Relaxed structures: amorphous In70Ga17Sn13 oxide

A learned potential made each cell by melting and quenching, and DFT then relaxed it at 0 K.

A cell of the glass, with its volume free (Ga7In27O61Sn5), relaxed in r2SCAN+rVV10:
100
Lattice="10.8893 0 0 0 10.8893 0 0 0 10.8893" pbc="T T T"
O 1.756 5.521 0.044
O 5.116 2.627 0.122
O 7.874 2.654 0.099
O 9.459 5.023 0.199
Ga 8.652 1.003 0.308
In 1.07 1.058 0.298
In 8.345 6.876 0.463
O 0.216 3.021 0.936
O 4.422 5.307 0.884
O 2.738 2.085 1.141
Sn 5.162 9.077 1.103
Ga 4.343 1.127 1.231
In 6.432 3.635 1.448
O 0.923 10.361 1.706
In 1.234 6.394 1.854
Ga 9.778 4.049 1.977
O 9.082 0.606 2.05
O 8.678 7.93 2.144
O 3.78 10.263 2.08
O 2.903 7.581 2.19
O 5.615 1.78 2.419
O 5.553 7.46 2.366
O 6.551 9.877 2.42
O 10.357 5.714 2.585
In 9.888 9.639 2.556
In 1.657 2.955 2.737
O 8.137 3.575 2.798
Sn 4.223 6.001 2.786
Sn 2.191 9.33 2.918
O 2.357 4.894 3.101
O 0.492 8.128 3.135
O 5.649 4.633 3.178
Ga 6.321 0.468 3.46
O 10.689 3.173 3.495
In 7.093 8.143 3.621
In 9.283 1.815 3.911
O 2.449 1.744 4.204
In 10.073 6.813 4.364
O 8.913 8.977 4.4
O 10.633 0.217 4.54
O 4.908 0.315 4.617
O 7.676 0.781 4.657
In 7.069 4.383 4.654
O 3.721 6.437 4.682
O 8.019 6.363 4.704
O 2.264 9.741 4.855
Ga 4.052 1.93 5.166
Ga 1.43 0.606 5.448
In 2.161 5.135 5.409
O 6.018 8.396 5.523
O 5.705 2.763 5.634
O 0.08 5.175 5.581
O 8.613 3.318 5.75
Sn 9.69 9.847 5.997
O 10.728 7.911 6.141
O 3.213 3.555 6.338
O 5.977 5.454 6.324
In 4.993 10.157 6.335
O 3.232 0.773 6.525
In 4.593 7.099 6.503
In 7.346 1.681 6.583
In 1.772 8.61 6.634
O 0.845 2.071 6.738
In 7.472 6.966 6.702
Ga 9.876 4.321 6.842
O 2.586 6.608 6.94
O 0.571 10.361 6.953
O 8.965 0.492 7.091
O 8.572 8.679 7.322
In 5.097 3.945 7.425
O 3.72 8.996 7.458
O 6.265 0.07 7.745
O 8.745 5.621 7.746
Sn 2.522 2.107 7.866
In 10.544 1.124 8.208
O 6.074 7.524 8.232
O 6.868 2.97 8.263
In 10.21 7.374 8.275
O 9.881 3.246 8.459
O 0.434 5.634 8.454
O 4.322 2.385 8.592
O 1.379 8.331 8.842
O 4.11 5.269 8.96
In 7.401 9.211 9.049
In 2.281 6.442 9.064
O 1.974 0.544 9.278
O 1.883 3.209 9.41
In 3.061 9.662 9.404
In 5.962 1.358 9.502
In 8.138 4.131 9.459
O 9.114 8.062 9.857
In 0.221 4.263 10.033
In 5.349 6.584 10.096
O 7.445 0.039 10.208
O 10.197 0.734 10.188
O 3.865 8.109 10.53
In 3.485 3.857 10.591
O 4.669 10.771 10.648
O 6.926 5.34 10.719
O 6.575 8.215 10.825

A cell of the glass, with its volume free (Ga6In28O61Sn5), relaxed in r2SCAN+rVV10:
100
Lattice="10.9374 0 0 0 10.9374 0 0 0 10.9374" pbc="T T T"
In 6.091 5.965 0.13
In 0.467 5.928 0.195
O 5.133 7.909 0.176
O 4.519 10.754 0.266
Sn 6.487 1.956 0.382
O 7.285 0.134 0.501
In 3.517 3.843 0.489
O 7.661 8.462 0.747
O 1.703 9.431 0.718
O 10.047 10.219 0.758
In 2.577 0.388 0.916
In 3.254 7.603 1.11
Sn 5.919 9.565 1.136
O 0.615 1.64 1.334
O 10.26 4.398 1.272
O 7.879 5.646 1.303
O 10.403 7.468 1.31
In 9.419 1.102 1.447
O 4.933 2.561 1.467
O 4.434 5.572 1.504
O 1.897 6.15 1.854
O 7.771 2.361 1.994
Ga 0.087 9.216 1.984
Sn 8.526 7.407 2.201
O 2.558 3.419 2.481
O 4.033 8.847 2.609
O 2.91 0.865 2.887
In 8.818 4.185 2.858
O 6.392 10.013 3.035
Ga 4.11 2.371 3.136
Sn 1.107 2.16 3.299
In 0.463 6.567 3.307
O 1.272 8.464 3.261
In 3.39 5.434 3.378
O 0.638 0.06 3.49
O 9.02 0.619 3.505
O 9.599 8.829 3.461
O 7.135 7.245 3.61
O 9.447 6.1 3.691
In 7.064 1.006 3.782
O 10.366 3.093 3.819
In 2.544 9.929 3.889
O 5.105 1.323 4.244
In 5.463 8.407 4.23
O 4.362 3.829 4.342
O 7.615 3.586 4.505
O 1.686 5.567 4.606
O 4.709 6.474 4.673
Sn 10.114 10.479 4.784
O 1.89 2.205 5.186
In 6.087 4.918 5.172
In 8.483 7.52 5.28
O 3.913 9.65 5.398
In 9.232 2.921 5.71
O 7.062 0.725 5.927
O 6.637 8.561 6.03
In 4.963 0.51 6.119
O 10.116 1.114 6.113
O 0.926 9.976 6.101
In 3.377 3.365 6.218
O 9.277 9.352 6.22
O 7.487 5.961 6.396
In 0.891 5.741 6.473
O 10.355 4.321 6.696
O 10.074 6.987 6.706
O 5.298 3.896 6.846
In 1.204 1.032 6.884
Ga 10.909 8.636 7.214
O 3.364 1.442 7.25
In 3.363 8.865 7.288
In 7.499 10.171 7.291
O 2.332 4.622 7.442
O 1.637 7.601 7.352
O 8.257 3.162 7.839
In 6.372 7.295 7.784
O 5.157 10.239 7.835
In 8.96 5.37 7.86
O 4.36 7.215 7.992
O 0.251 1.802 8.557
In 6.238 3.764 8.644
Ga 9.305 1.852 8.688
O 7.686 8.602 8.673
O 8.552 0.225 8.81
O 2.474 10.08 8.814
In 3.077 5.851 8.888
O 7.07 5.768 9.067
O 10.668 8.955 9.065
In 4.095 0.579 9.183
O 5.675 1.906 9.479
O 9.888 5.356 9.72
O 4.619 4.785 9.85
Ga 1.397 8.972 9.829
In 8.806 9.522 10.145
O 2.052 7.227 10.203
O 1.789 4.483 10.349
O 2.763 1.885 10.429
In 0.74 2.681 10.376
O 9.49 2.44 10.513
O 7.117 3.76 10.661
Ga 8.883 4.327 10.91

A cell of the glass, with its volume free (Ga7In27O61Sn5), relaxed in r2SCAN+rVV10:
100
Lattice="10.8692 0 0 0 10.8692 0 0 0 10.8692" pbc="T T T"
O 5.05 6.167 0.033
O 8.009 7.738 0.024
O 1.593 1.927 0.182
O 2.162 4.951 0.283
In 6.129 4.424 0.493
O 9.314 9.945 0.453
O 6.523 0.457 0.643
Sn 3.16 6.694 0.735
In 10.297 7.895 0.668
O 7.773 3.232 1.264
O 1.263 7.164 1.446
Ga 4.816 9.944 1.55
O 10.094 1.202 1.557
O 10.525 3.936 1.745
Sn 7.325 7.288 1.802
O 3.367 8.664 1.783
O 9.198 6.437 2.065
In 0.929 2.055 2.203
O 5.752 8.42 2.183
In 6.602 1.726 2.302
In 1.285 5.201 2.336
O 6.608 5.467 2.307
O 10.565 9.026 2.532
Ga 9.473 10.563 2.506
O 4.822 2.86 2.559
O 3.466 5.848 2.562
In 1.69 9.232 2.835
O 2.123 0.412 2.903
O 5.114 0.182 3.019
In 8.74 4.416 2.955
O 8.117 8.502 3.224
O 7.89 0.365 3.255
O 1.992 3.264 3.461
In 4.231 7.408 3.66
In 3.618 1.577 3.803
In 5.503 4.293 3.848
O 0.169 6.115 3.922
Ga 9.458 7.316 3.862
O 7.279 3.079 3.978
O 10.287 0.422 4.147
In 6.611 9.802 4.225
O 9.881 3.456 4.593
O 2.295 8.139 4.588
O 8.374 5.861 4.662
O 5.281 5.997 4.92
O 4.859 8.922 4.867
In 8.553 1.659 5.024
In 1.014 3.717 5.26
O 2.334 5.37 5.323
O 10.311 8.266 5.312
O 4.418 3.219 5.434
Ga 10.5 10.134 5.516
Sn 0.988 6.877 5.603
O 6.736 0.532 5.794
O 3.541 0.57 5.817
O 7.473 8.66 5.805
Ga 9.176 4.782 5.978
In 6.575 6.886 6.319
In 3.375 9.044 6.296
O 1.23 10.009 6.447
In 5.195 1.692 6.621
In 3.861 5.048 6.616
O 0.018 5.212 6.585
O 9.348 0.3 6.653
O 0.972 2.227 6.657
O 8.603 3.132 6.821
O 4.194 7.25 7.011
Sn 2.18 0.794 7.382
O 8.253 5.793 7.362
In 7.672 9.957 7.354
O 1.296 7.376 7.535
O 5.601 5.153 7.721
In 10.072 2.001 7.923
O 6.339 2.142 8.25
In 7.215 3.975 8.198
O 3.135 9.98 8.187
In 0.347 9.058 8.301
O 3.56 1.819 8.438
O 2.692 4.694 8.393
O 6.665 7.703 8.363
O 9.188 8.788 8.39
O 0.554 0.449 8.606
In 0.792 5.482 8.649
In 4.87 6.845 8.935
Sn 8.406 6.966 9.08
O 6.753 10.48 9.087
O 10.613 3.683 9.162
O 10.329 6.693 9.743
In 5.284 1.113 9.782
O 9.076 1.46 9.815
O 3.177 7.689 9.871
In 2.844 3.29 10.009
O 7.815 4.912 9.977
Ga 2.876 9.489 9.961
O 1.036 9.386 10.362
Ga 7.967 10.834 10.426
In 0.098 0.457 10.645
O 4.858 3.023 10.583
In 9.428 3.428 10.843
O 4.076 10.554 10.826

A cell of the glass, with its volume free (Ga7In27O61Sn5), relaxed in r2SCAN+rVV10:
100
Lattice="10.9783 0 0 0 10.9783 0 0 0 10.9783" pbc="T T T"
O 1.147 8.082 0.016
O 6.159 9.771 0.097
In 10.21 5.506 0.167
In 10.655 1.458 0.487
In 1.94 9.951 0.533
Sn 7.807 8.24 0.587
In 2.588 6.765 0.842
Ga 5.369 2.767 0.939
O 1.075 5.36 0.924
In 7.586 0.651 0.951
O 5.536 4.676 0.996
O 3.848 8.472 1.052
O 9.193 6.93 1.551
O 8.337 9.75 1.711
O 0.483 10.842 1.717
O 3.065 2.942 1.757
In 4.95 10.228 1.81
In 7.337 5.35 1.893
O 6.479 7.418 1.909
O 5.745 1.237 1.976
O 9.195 1.133 2.228
O 0.455 2.643 2.22
O 3.049 10.711 2.161
In 1.68 4.409 2.639
O 3.095 5.981 2.645
In 1.995 1.3 2.778
O 7.628 3.469 2.788
In 9.991 10.007 2.919
In 9.579 2.866 3.257
O 10.492 4.855 3.36
O 0.075 8.185 3.508
O 5.938 9.773 3.536
Sn 9.713 6.74 3.645
O 7.811 6.117 3.846
Sn 6.732 7.927 3.845
In 6.295 3.156 4.276
O 8.503 8.654 4.432
In 3.602 6.223 4.619
O 4.9 1.695 4.703
O 2.115 4.515 4.747
O 1.92 1.7 4.795
O 4.822 4.485 4.841
Ga 5.772 0.089 4.853
O 10.577 10.442 4.904
O 5.484 7.171 5.094
O 2.578 7.942 5.168
O 10.085 2.615 5.305
O 7.497 0.664 5.363
In 0.216 4.409 5.5
In 3.397 2.949 5.563
O 10.328 6.338 5.557
In 0.702 8.599 5.622
O 7.211 3.839 6.005
In 8.783 10.016 6.015
In 0.512 0.905 6.137
O 5.115 10 6.17
In 6 5.492 6.601
In 8.394 2.254 6.701
In 3.692 8.554 6.82
O 1.81 10.194 6.826
O 4.152 6.415 7.016
O 9.641 0.559 7.33
O 10.293 8.427 7.27
O 3.736 3.79 7.38
O 7.606 6.739 7.388
O 0.716 4.892 7.457
In 9.589 6.08 7.496
O 1.09 2.004 7.817
O 7.757 9.829 7.849
In 5.888 10.858 7.909
O 9.34 3.826 7.966
O 4.145 0.966 8.052
O 2.09 7.583 8.117
O 6.932 1.757 8.192
In 2.704 5.505 8.236
O 5.404 8.745 8.39
In 5.087 2.766 8.535
In 2.203 0.356 8.634
Ga 7.298 8.104 8.568
Ga 0.338 3.476 8.703
O 6.204 4.568 8.834
Ga 9.359 10.502 8.971
Sn 0.47 8.218 9.055
O 10.427 6.502 9.34
O 0.229 10.173 9.394
In 8.16 3.339 9.674
O 1.914 4.094 9.66
O 8.704 8.685 9.817
O 3.205 9.858 9.812
O 3.95 6.43 10.101
O 6.504 7.228 10.216
Sn 4.662 8.485 10.211
O 9.021 0.731 10.318
Ga 5.64 5.515 10.304
O 4.301 2.649 10.425
O 10.311 3.303 10.36
O 1.676 1.248 10.635
Ga 2.557 2.887 10.893
O 6.946 2.379 10.969
O 8.195 5.035 10.97

A cell of the glass, with its volume free (Ga6In28O61Sn5), relaxed in r2SCAN+rVV10:
100
Lattice="10.8589 0 0 0 10.8589 0 0 0 10.8589" pbc="T T T"
O 1.628 9.361 0.042
O 5.209 7.187 0.299
In 8.93 5.956 0.54
O 4.073 4.38 0.55
O 2.607 6.589 0.691
O 9.976 10.126 0.752
In 1.106 0.311 0.859
O 2.293 2.171 0.94
O 5.121 1.931 1.087
In 6.64 3.455 1.083
O 0.058 4.722 1.068
O 7.209 10.49 1.115
Ga 8.786 0.848 1.343
O 4.567 9.595 1.259
O 10.549 2.011 1.411
In 6.452 8.562 1.424
O 8.388 7.698 1.682
In 4.476 6.011 1.962
O 8.009 2.376 2.199
In 1.274 5.966 2.247
In 5.185 0.276 2.43
O 8.462 5.092 2.373
In 3.528 3.072 2.456
In 9.893 8.991 2.581
In 9.778 3.539 2.75
O 5.59 4.245 2.791
O 0.727 7.819 2.812
O 1.221 10.523 2.768
O 6.025 7.099 2.906
O 9.232 0.08 3.237
O 2.931 4.971 3.229
O 3.532 7.456 3.527
Sn 7.784 6.508 3.628
O 6.435 9.853 3.578
O 4.767 1.94 3.789
O 0.233 5.048 3.926
In 2.06 9.005 3.971
In 0.226 0.82 4.134
O 1.989 2.167 4.116
O 3.805 10.193 4.106
O 9.286 7.661 4.199
Ga 6.036 3.32 4.37
In 7.679 0.171 4.695
O 10.128 2.618 4.673
In 5.156 8.527 4.684
Ga 3.073 6.121 4.834
O 7.471 4.847 4.899
O 7.329 2.157 5.004
O 0.366 9.851 5.149
In 3.493 1.104 5.285
In 10.671 6.667 5.338
O 6.881 7.314 5.304
In 1.065 3.585 5.447
O 1.776 7.431 5.605
O 5.175 4.115 5.875
In 8.665 3.495 5.996
O 4.399 6.798 6.014
Ga 6.068 5.764 6.116
O 2.413 4.962 6.168
O 8.397 9.956 6.265
O 10.294 4.797 6.547
O 5.113 1.196 6.642
O 5.708 9.246 6.617
O 2.891 10.474 6.687
O 2.311 2.339 6.897
Sn 10.271 9.718 6.916
O 10.72 0.975 7.091
O 9.831 7.639 7.095
In 7.535 8.188 7.199
In 3.704 3.91 7.453
In 2.874 7.349 7.529
O 7.988 2.528 7.677
O 7.035 6.055 7.652
Sn 4.61 10.356 7.844
Ga 6.252 1.97 7.879
Sn 1.698 0.643 8.018
O 0.997 9.489 8.175
In 10.555 5.698 8.439
O 4.135 5.753 8.679
In 9.554 1.688 8.799
O 5.143 3.145 8.785
O 3.928 8.652 8.771
O 9.357 10.112 8.798
O 6.1 0.387 8.896
O 1.597 6.416 8.887
O 3.35 0.621 9.189
O 7.085 8.308 9.298
O 10.205 3.773 9.361
O 2.257 3.733 9.542
In 6.076 6.335 9.457
O 0.656 1.297 9.747
In 10.73 8.888 9.923
In 7.583 10.279 9.914
O 9.909 6.972 9.96
Ga 2.912 5.421 10.089
In 3.904 2.343 10.286
O 8.339 1.42 10.423
Sn 0.681 3.15 10.744
O 7.215 5.005 10.683
In 3.451 8.498 10.81

A cell of the glass, with its volume free (Ga7In27O61Sn5), relaxed in r2SCAN+rVV10:
100
Lattice="10.9025 0 0 0 10.9025 0 0 0 10.9025" pbc="T T T"
O 2.873 6.014 0.007
O 7.898 1.714 0.354
In 8.161 7.175 0.517
In 1.18 1.478 0.73
O 6.096 6.693 0.738
O 5.463 0.459 1.007
In 0.836 6.734 1.095
Ga 2.467 9.413 1.055
O 7.559 9.101 1.223
In 6.1 2.442 1.259
In 3.169 4.316 1.32
O 4.194 8.767 1.34
Ga 9.204 2.49 1.529
Sn 9.009 10.385 1.807
O 9.737 6.853 1.863
O 2.142 0.019 2.192
O 10.235 1.061 2.152
O 1.664 8.202 2.435
In 5.848 9.882 2.403
O 1.773 2.638 2.461
O 4.439 2.877 2.478
O 9.953 3.952 2.462
O 1.486 5.29 2.512
Ga 5.527 6.692 2.478
O 7.641 2.802 2.725
O 3.96 5.789 2.801
O 10.031 9.3 3.145
O 7.6 0.024 3.177
O 6.431 5.272 3.243
Ga 0.658 3.837 3.346
Sn 3.135 1.431 3.482
In 8.367 4.729 3.51
Ga 9.965 7.514 3.623
O 5.747 8.142 3.691
O 4.585 0.042 3.822
In 1.072 9.799 3.785
In 2.357 6.691 3.935
In 4.792 4.255 4.282
O 8.595 6.617 4.431
In 7.716 1.637 4.557
O 1.776 0.578 4.848
O 0.435 7.101 4.793
O 3.401 2.802 4.881
O 2.625 8.614 4.962
O 0.556 3.88 5.144
In 6.853 7.235 5.288
In 4.431 9.527 5.34
O 6.048 2.78 5.441
O 8.373 3.783 5.412
O 3.124 5.428 5.478
O 9.65 1.278 5.673
O 10.774 9.695 5.711
O 5.798 5.479 5.841
O 7.026 0.32 6.075
In 2.271 3.567 6.436
Sn 0.574 0.57 6.522
O 5.364 8.056 6.528
In 1.212 8.225 6.549
In 8.786 10.258 6.47
In 9.986 3.313 6.612
Ga 6.883 4.144 6.585
O 8.079 8.292 6.748
In 5.453 1.494 7.019
In 4.222 6.249 7.115
O 4.534 10.57 7.055
O 0.789 2.333 7.396
O 3.389 2.063 7.626
O 1.654 10.144 7.685
O 7.771 5.314 7.753
O 2.642 7.387 7.836
O 10.581 5.003 7.943
In 9.197 6.789 7.864
O 5.797 3.525 8.086
O 10.042 10.835 8.095
O 3.019 4.656 8.226
O 0.028 7.79 8.269
In 6.472 8.582 8.328
O 8.908 2.796 8.484
In 3.32 10.854 8.698
O 5.355 6.612 8.907
In 1.581 6.085 9.04
O 7.26 10.528 9.053
Sn 3.982 3.11 9.264
O 4.944 1.251 9.368
O 8.047 7.603 9.427
In 0.359 9.578 9.447
In 8.887 0.949 9.55
In 6.584 5.022 9.54
O 4.841 9.328 9.585
Sn 9.846 4.138 9.697
Ga 5.88 10.801 10.238
O 2.024 10.819 10.427
O 0.193 5.511 10.453
In 4.362 7.461 10.586
O 2.592 2.91 10.727
O 8.298 4.946 10.724
O 1.49 8.303 10.697
O 10.412 2.572 10.837
O 5.205 3.884 10.781
O 9.897 10.394 10.846
